Relaxed surfaces of HfTi3N4 (Cmmm)

Miller indices refer to the conventional cell with roughly a = 6.1 Å, b = 8.7 Å, c = 3.1 Å. A slab's termination, or an adsorbate's site, needn't be the most stable one. Unless it was free, the lattice is the bulk crystal's, which may come from another functional.

A (201) slab with H added as an adsorbate (HHf4N16Ti12), relaxed in RPBE with the first 16 atoms held:
33
Lattice="6.1683 0 0 0.007 6.1683 0 0 0 21.6098" pbc="T T F"
N 3.112 3.109 6.223
N 6.16 6.153 6.218
Hf 1.551 1.55 6.313
N 6.151 3.108 6.261
N 3.115 6.147 6.261
Ti 4.615 4.61 6.431
Ti 4.607 1.579 6.452
Ti 1.584 4.605 6.452
N 1.568 1.566 8.417
N 4.608 4.603 8.417
Hf 0.001 0.001 8.49
Ti 3.087 0.002 8.526
N 4.603 1.569 8.451
Ti 0.005 3.087 8.526
Ti 3.091 3.088 8.476
N 1.575 4.601 8.451
Ti 1.576 1.574 10.634
Ti 4.567 1.579 10.601
Ti 1.584 4.565 10.601
Hf 4.602 4.596 10.634
N 0.019 0.019 10.708
N 3.051 0.021 10.663
N 0.024 3.051 10.663
N 3.06 3.056 10.678
Ti 0.01 0.009 12.662
Ti 3.041 0.034 12.662
Ti 0.038 3.041 12.662
N 1.523 1.521 12.837
N 4.648 1.523 12.8
N 1.529 4.646 12.8
N 4.657 4.652 12.869
Hf 3.102 3.097 13.121
H 3.065 3.06 15.01

A (201) slab with H added as an adsorbate (HHf4N16Ti12), relaxed in RPBE with the first 16 atoms held:
33
Lattice="6.1683 0 0 0.007 6.1683 0 0 0 21.6098" pbc="T T F"
N 3.112 3.109 6.223
N 6.16 6.153 6.218
Hf 1.551 1.55 6.313
N 6.151 3.108 6.261
N 3.115 6.147 6.261
Ti 4.615 4.61 6.431
Ti 4.607 1.579 6.452
Ti 1.584 4.605 6.452
N 1.568 1.566 8.417
N 4.608 4.603 8.417
Hf 0.001 0.001 8.49
Ti 3.087 0.002 8.526
N 4.603 1.569 8.451
Ti 0.005 3.087 8.526
Ti 3.091 3.088 8.476
N 1.575 4.601 8.451
Ti 1.515 1.555 10.645
Ti 4.655 1.565 10.604
Ti 1.513 4.582 10.602
Hf 4.638 4.603 10.636
N 0.019 0.016 10.708
N 3.052 0.021 10.664
N 0.022 3.054 10.656
N 3.058 3.055 10.717
Ti 3.047 0.019 12.645
Ti 0.009 0.011 12.697
N 4.628 1.507 12.812
Hf 3.069 3.078 12.838
N 1.529 4.659 12.805
N 1.522 1.502 12.854
Ti 0.008 3.035 12.883
N 4.615 4.665 12.872
H 0.021 3.066 14.655

A (201) slab with OH added as an adsorbate (HHf4N16OTi12), relaxed in RPBE with the first 16 atoms held:
34
Lattice="6.1683 0 0 0.007 6.1683 0 0 0 21.6098" pbc="T T F"
N 3.112 3.109 6.223
N 6.16 6.153 6.218
Hf 1.551 1.55 6.313
N 6.151 3.108 6.261
N 3.115 6.147 6.261
Ti 4.615 4.61 6.431
Ti 4.607 1.579 6.452
Ti 1.584 4.605 6.452
N 1.568 1.566 8.417
N 4.608 4.603 8.417
Hf 0.001 0.001 8.49
Ti 3.087 0.002 8.526
N 4.603 1.569 8.451
Ti 0.005 3.087 8.526
Ti 3.091 3.088 8.476
N 1.575 4.601 8.451
Ti 1.58 1.578 10.624
Ti 4.569 1.578 10.598
Ti 1.584 4.567 10.598
Hf 4.598 4.593 10.631
N 0.02 0.019 10.708
N 3.051 0.021 10.656
N 0.025 3.051 10.656
N 3.06 3.057 10.706
Ti 3.045 0.036 12.645
Ti 0.039 3.044 12.644
Ti 0.011 0.01 12.653
N 1.526 1.525 12.834
N 4.652 1.523 12.792
N 1.529 4.65 12.792
N 4.662 4.657 12.862
Hf 3.101 3.098 13.2
O 3.103 3.098 15.176
H 2.673 2.674 15.925
